Relaxed structures from a DFT study of W(CH3C(CH2)(CH3)N)((CH3)3CN)(N(CH3)2)2 adsorbed on Si-terminated tetragonal WSi2(112)

They can include metastable forms and reference structures, such as a clean host or a free molecule. Learned potentials proposed many of the starting structures, and made any amorphous part.

A slab (C12H29N4Si80W33), relaxed in rev-vdW-DF2 with the first 64 atoms held:
158
Lattice="12.8777 0 0 -0.055 12.8776 0 0 0 27.5" pbc="T T F"
Si 3.079 3.092 6
Si 9.518 3.092 6
Si 6.285 6.311 6
Si 12.723 6.311 6
Si 3.051 9.531 6
Si 9.49 9.531 6
Si 6.257 12.75 6
Si 12.696 12.75 6
Si 5.51 2.3 6.67
Si 11.949 2.3 6.67
Si 2.277 5.519 6.67
Si 8.715 5.519 6.67
Si 5.482 8.739 6.67
Si 11.921 8.739 6.67
Si 2.249 11.958 6.67
Si 8.688 11.958 6.67
W 1.479 1.485 7.322
W 7.918 1.485 7.322
W 4.685 4.705 7.322
W 11.123 4.705 7.322
W 1.451 7.924 7.322
W 7.89 7.924 7.322
W 4.657 11.144 7.322
W 11.096 11.144 7.322
Si 3.887 0.671 7.973
Si 10.326 0.671 7.973
Si 0.654 3.89 7.973
Si 7.093 3.89 7.973
Si 3.86 7.109 7.973
Si 10.299 7.109 7.973
Si 0.626 10.329 7.973
Si 7.065 10.329 7.973
Si 3.085 3.098 8.643
Si 9.524 3.098 8.643
Si 6.29 6.317 8.643
Si 12.729 6.317 8.643
Si 3.057 9.537 8.643
Si 9.496 9.537 8.643
Si 6.263 12.756 8.643
Si 12.702 12.756 8.643
W 5.493 2.283 9.294
W 11.932 2.283 9.294
W 2.26 5.503 9.294
W 8.699 5.503 9.294
W 5.465 8.722 9.294
W 11.904 8.722 9.294
W 2.232 11.941 9.294
W 8.671 11.941 9.294
Si 1.462 1.469 9.946
Si 7.901 1.469 9.946
Si 4.668 4.688 9.946
Si 11.107 4.688 9.946
Si 1.435 7.907 9.946
Si 7.874 7.907 9.946
Si 4.64 11.127 9.946
Si 11.079 11.127 9.946
Si 3.893 0.676 10.616
Si 10.332 0.676 10.616
Si 0.66 3.896 10.616
Si 7.099 3.896 10.616
Si 3.866 7.115 10.616
Si 10.304 7.115 10.616
Si 0.632 10.335 10.616
Si 7.071 10.335 10.616
W 9.465 9.524 11.246
W 12.712 12.758 11.238
W 3.076 3.099 11.265
W 9.516 3.091 11.263
W 6.28 6.313 11.252
W 12.721 6.317 11.284
W 3.062 9.522 11.269
W 6.261 12.739 11.275
Si 5.502 2.29 11.887
Si 11.954 2.303 11.87
Si 2.271 5.516 11.876
Si 8.7 5.524 11.858
Si 5.468 8.752 11.884
Si 11.884 8.77 11.882
Si 8.724 11.905 11.86
Si 2.252 11.951 11.877
Si 1.459 1.454 12.732
Si 7.907 1.487 12.674
Si 4.638 4.681 12.737
Si 11.118 4.677 12.735
Si 1.415 7.925 12.749
Si 7.902 7.917 12.726
Si 4.629 11.084 12.825
Si 10.964 11.027 13.005
W 10.373 0.701 13.138
W 3.911 0.706 13.185
W 0.682 3.929 13.194
W 7.133 3.899 13.176
W 3.886 7.137 13.179
W 10.316 7.145 13.172
W 0.643 10.353 13.177
W 7.121 10.365 13.363
Si 6.306 6.219 13.799
Si 12.677 12.694 13.826
Si 6.189 12.785 13.837
Si 9.535 3.02 13.878
Si 3.022 3.097 13.884
Si 12.672 6.339 13.897
Si 3.038 9.496 13.898
Si 9.435 9.404 14.229
Si 8.963 5.374 14.316
Si 12.12 2.213 14.367
Si 5.363 2.562 14.409
Si 2.197 5.723 14.367
Si 2.318 11.945 14.375
Si 8.519 12.359 14.38
Si 5.809 8.461 14.505
Si 11.906 8.859 14.52
W 7.408 10.155 16.03
N 9.182 9.425 16.077
H 8.274 1.588 16.154
H 5.522 5.834 16.248
H 10.139 6.807 16.248
N 6.199 8.584 16.204
H 4.485 10.838 16.21
N 8.578 12.354 16.212
H 10.57 11.627 16.327
H 10.483 0.524 16.405
C 11.642 9.083 16.423
H 6.836 0.589 16.53
H 3.688 7.5 16.453
H 11.978 10.116 16.623
C 7.917 0.688 16.69
C 9.962 12.45 16.718
H 7.147 6.163 16.908
H 12.352 8.424 16.953
C 10.214 8.856 17.001
C 6.069 6.27 17.098
C 4.832 11.325 17.133
H 4.579 12.401 17.054
C 9.981 7.351 17.186
C 5.679 7.741 17.326
N 6.264 11.149 17.312
C 4.146 7.829 17.397
H 8.957 7.153 17.531
H 3.81 8.852 17.608
H 8.117 0.836 17.76
H 9.947 12.419 17.819
H 10.685 6.96 17.938
H 5.81 5.677 17.989
H 4.264 10.911 17.99
H 3.776 7.17 18.198
C 10.114 9.506 18.39
H 10.355 10.573 18.366
H 7.364 8.206 18.637
C 6.708 11.63 18.606
C 6.265 8.194 18.666
H 7.8 11.562 18.701
H 9.104 9.38 18.809
H 6.399 12.677 18.775
H 5.906 9.191 18.94
H 10.824 9.016 19.072
H 6.261 11.032 19.424
H 5.956 7.493 19.456

A slab (C12H29N4Si80W33), relaxed in rev-vdW-DF2 with the first 64 atoms held:
158
Lattice="12.8777 0 0 -0.055 12.8776 0 0 0 27.5" pbc="T T F"
Si 3.079 3.092 6
Si 9.518 3.092 6
Si 6.285 6.311 6
Si 12.723 6.311 6
Si 3.051 9.531 6
Si 9.49 9.531 6
Si 6.257 12.75 6
Si 12.696 12.75 6
Si 5.51 2.3 6.67
Si 11.949 2.3 6.67
Si 2.277 5.519 6.67
Si 8.715 5.519 6.67
Si 5.482 8.739 6.67
Si 11.921 8.739 6.67
Si 2.249 11.958 6.67
Si 8.688 11.958 6.67
W 1.479 1.485 7.322
W 7.918 1.485 7.322
W 4.685 4.705 7.322
W 11.123 4.705 7.322
W 1.451 7.924 7.322
W 7.89 7.924 7.322
W 4.657 11.144 7.322
W 11.096 11.144 7.322
Si 3.887 0.671 7.973
Si 10.326 0.671 7.973
Si 0.654 3.89 7.973
Si 7.093 3.89 7.973
Si 3.86 7.109 7.973
Si 10.299 7.109 7.973
Si 0.626 10.329 7.973
Si 7.065 10.329 7.973
Si 3.085 3.098 8.643
Si 9.524 3.098 8.643
Si 6.29 6.317 8.643
Si 12.729 6.317 8.643
Si 3.057 9.537 8.643
Si 9.496 9.537 8.643
Si 6.263 12.756 8.643
Si 12.702 12.756 8.643
W 5.493 2.283 9.294
W 11.932 2.283 9.294
W 2.26 5.503 9.294
W 8.699 5.503 9.294
W 5.465 8.722 9.294
W 11.904 8.722 9.294
W 2.232 11.941 9.294
W 8.671 11.941 9.294
Si 1.462 1.469 9.946
Si 7.901 1.469 9.946
Si 4.668 4.688 9.946
Si 11.107 4.688 9.946
Si 1.435 7.907 9.946
Si 7.874 7.907 9.946
Si 4.64 11.127 9.946
Si 11.079 11.127 9.946
Si 3.893 0.676 10.616
Si 10.332 0.676 10.616
Si 0.66 3.896 10.616
Si 7.099 3.896 10.616
Si 3.866 7.115 10.616
Si 10.304 7.115 10.616
Si 0.632 10.335 10.616
Si 7.071 10.335 10.616
W 3.074 3.098 11.264
W 9.515 3.092 11.263
W 6.28 6.308 11.251
W 12.72 6.315 11.278
W 3.059 9.521 11.272
W 9.473 9.533 11.276
W 6.255 12.742 11.272
W 12.704 12.749 11.253
Si 5.503 2.289 11.884
Si 11.956 2.306 11.872
Si 2.275 5.519 11.875
Si 8.707 5.516 11.861
Si 11.918 8.74 11.891
Si 5.467 8.75 11.886
Si 8.701 11.938 11.857
Si 2.246 11.953 11.883
Si 1.458 1.453 12.747
Si 7.894 1.488 12.701
Si 4.634 4.682 12.741
Si 11.113 4.672 12.742
Si 7.867 7.88 12.732
Si 1.406 7.928 12.779
Si 4.627 11.086 12.798
Si 11.059 11.131 12.806
W 10.37 0.711 13.137
W 3.913 0.704 13.186
W 0.684 3.927 13.185
W 7.129 3.907 13.175
W 3.895 7.138 13.186
W 10.315 7.137 13.168
W 0.638 10.357 13.188
W 7.112 10.357 13.306
Si 6.291 6.234 13.809
Si 9.53 3.036 13.881
Si 3.016 3.099 13.885
Si 12.648 6.341 13.903
Si 3.038 9.486 13.906
Si 9.443 9.495 13.875
Si 12.688 12.715 13.867
Si 6.179 12.752 13.853
Si 8.929 5.408 14.328
Si 12.104 2.237 14.368
Si 5.362 2.568 14.396
Si 2.146 5.775 14.354
Si 2.366 11.909 14.38
Si 8.506 12.365 14.371
Si 5.826 8.517 14.525
Si 11.697 9.065 14.56
H 8.182 1.573 16.241
H 5.78 5.766 16.232
N 6.239 8.571 16.225
W 7.497 10.128 16.154
H 10.547 11.677 16.238
N 8.538 12.352 16.19
H 9.836 6.968 16.365
H 3.822 7.268 16.424
H 4.667 10.887 16.387
H 6.766 0.523 16.548
C 11.551 9.206 16.482
H 10.404 0.538 16.568
C 7.843 0.637 16.724
H 11.881 10.239 16.691
C 9.909 12.415 16.734
N 9.033 9.517 16.8
H 7.365 6.223 16.914
H 12.347 8.562 16.899
C 6.28 6.238 17.092
C 5.773 7.67 17.328
C 10.251 8.892 17.302
C 10.038 7.372 17.364
C 4.237 7.651 17.366
C 5.008 11.272 17.36
H 4.783 12.356 17.385
H 3.832 8.659 17.538
N 6.431 11.033 17.553
H 8.024 0.729 17.804
H 10.945 6.887 17.758
H 9.881 12.212 17.816
H 6.06 5.613 17.972
H 9.195 7.127 18.026
H 3.894 6.994 18.181
H 4.412 10.788 18.16
C 6.29 8.142 18.692
H 7.375 8.316 18.678
C 10.468 9.407 18.742
H 10.663 10.487 18.756
H 7.979 11.361 18.944
C 6.89 11.461 18.859
H 5.791 9.064 19.009
H 6.609 12.511 19.058
H 11.334 8.896 19.187
H 6.072 7.369 19.444
H 9.583 9.197 19.362
H 6.426 10.851 19.659

A slab (C12H29N4Si80W33), relaxed in rev-vdW-DF2 with the first 64 atoms held:
158
Lattice="12.8777 0 0 -0.055 12.8776 0 0 0 27.5" pbc="T T F"
Si 3.079 3.092 6
Si 9.518 3.092 6
Si 6.285 6.311 6
Si 12.723 6.311 6
Si 3.051 9.531 6
Si 9.49 9.531 6
Si 6.257 12.75 6
Si 12.696 12.75 6
Si 5.51 2.3 6.67
Si 11.949 2.3 6.67
Si 2.277 5.519 6.67
Si 8.715 5.519 6.67
Si 5.482 8.739 6.67
Si 11.921 8.739 6.67
Si 2.249 11.958 6.67
Si 8.688 11.958 6.67
W 1.479 1.485 7.322
W 7.918 1.485 7.322
W 4.685 4.705 7.322
W 11.123 4.705 7.322
W 1.451 7.924 7.322
W 7.89 7.924 7.322
W 4.657 11.144 7.322
W 11.096 11.144 7.322
Si 3.887 0.671 7.973
Si 10.326 0.671 7.973
Si 0.654 3.89 7.973
Si 7.093 3.89 7.973
Si 3.86 7.109 7.973
Si 10.299 7.109 7.973
Si 0.626 10.329 7.973
Si 7.065 10.329 7.973
Si 3.085 3.098 8.643
Si 9.524 3.098 8.643
Si 6.29 6.317 8.643
Si 12.729 6.317 8.643
Si 3.057 9.537 8.643
Si 9.496 9.537 8.643
Si 6.263 12.756 8.643
Si 12.702 12.756 8.643
W 5.493 2.283 9.294
W 11.932 2.283 9.294
W 2.26 5.503 9.294
W 8.699 5.503 9.294
W 5.465 8.722 9.294
W 11.904 8.722 9.294
W 2.232 11.941 9.294
W 8.671 11.941 9.294
Si 1.462 1.469 9.946
Si 7.901 1.469 9.946
Si 4.668 4.688 9.946
Si 11.107 4.688 9.946
Si 1.435 7.907 9.946
Si 7.874 7.907 9.946
Si 4.64 11.127 9.946
Si 11.079 11.127 9.946
Si 3.893 0.676 10.616
Si 10.332 0.676 10.616
Si 0.66 3.896 10.616
Si 7.099 3.896 10.616
Si 3.866 7.115 10.616
Si 10.304 7.115 10.616
Si 0.632 10.335 10.616
Si 7.071 10.335 10.616
W 3.08 3.093 11.252
W 9.512 3.095 11.267
W 6.267 6.314 11.294
W 12.73 6.305 11.268
W 3.055 9.513 11.258
W 9.494 9.52 11.27
W 6.258 12.749 11.257
W 12.687 12.76 11.258
Si 5.506 2.302 11.878
Si 11.941 2.291 11.875
Si 2.271 5.523 11.864
Si 8.717 5.516 11.886
Si 5.486 8.724 11.894
Si 11.909 8.745 11.886
Si 2.257 11.95 11.863
Si 8.69 11.958 11.874
Si 1.429 1.456 12.736
Si 7.911 1.454 12.744
Si 1.429 7.888 12.74
Si 4.643 11.135 12.725
Si 4.671 4.669 12.772
Si 11.079 4.683 12.753
Si 7.854 7.92 12.781
Si 11.083 11.092 12.779
W 0.655 10.36 13.148
W 3.931 0.694 13.171
W 10.357 0.702 13.185
W 0.684 3.91 13.164
W 7.117 3.922 13.181
W 10.345 7.135 13.195
W 7.096 10.361 13.175
W 3.874 7.155 13.318
Si 3.076 3.015 13.811
Si 2.97 9.564 13.84
Si 9.471 3.1 13.889
Si 12.717 6.244 13.851
Si 6.245 6.315 13.917
Si 9.511 9.458 13.905
Si 6.282 12.699 13.857
Si 12.638 12.732 13.877
Si 2.142 12.18 14.332
Si 5.768 2.162 14.385
Si 11.864 2.512 14.377
Si 2.505 5.335 14.42
Si 8.617 5.759 14.382
Si 8.913 11.835 14.352
Si 12.359 8.547 14.534
Si 5.282 9.116 14.518
H 5.171 11.62 15.921
H 4.521 4.296 16.196
N 2.607 5.237 16.245
W 3.572 7.451 16.22
N 4.875 8.951 16.243
H 7.303 10.213 16.338
H 1.195 10.645 16.323
H 3.141 3.183 16.446
C 12.39 8.409 16.462
H 0.599 5.798 16.628
H 0.906 4.042 16.708
C 3.544 4.185 16.688
H 12.036 7.39 16.697
N 2.002 8.067 16.734
H 6.358 6.661 16.806
H 11.608 9.093 16.839
C 1.322 5.038 16.944
H 3.733 11.337 16.92
C 4.833 11.316 16.922
C 0.811 8.718 17.269
C 5.354 9.916 17.28
C 6.889 9.922 17.313
C 1.042 10.235 17.329
H 7.281 8.926 17.567
H 5.198 12.062 17.646
H 3.681 4.235 17.777
C 5.904 6.345 17.757
N 4.489 6.676 17.801
H 0.16 10.725 17.769
H 6.064 5.254 17.863
H 1.92 10.47 17.948
H 1.475 5.111 18.032
H 7.248 10.642 18.066
H 6.449 6.843 18.583
H 0.447 7.123 18.732
C 0.608 8.209 18.713
H 3.751 9.389 18.679
C 4.836 9.566 18.681
C 3.907 6.377 19.094
H 2.825 6.544 19.087
H 5.337 8.682 19.092
H 12.6 8.695 19.148
H 1.48 8.456 19.337
H 4.105 5.331 19.399
H 5.047 10.411 19.354
H 4.35 7.021 19.879
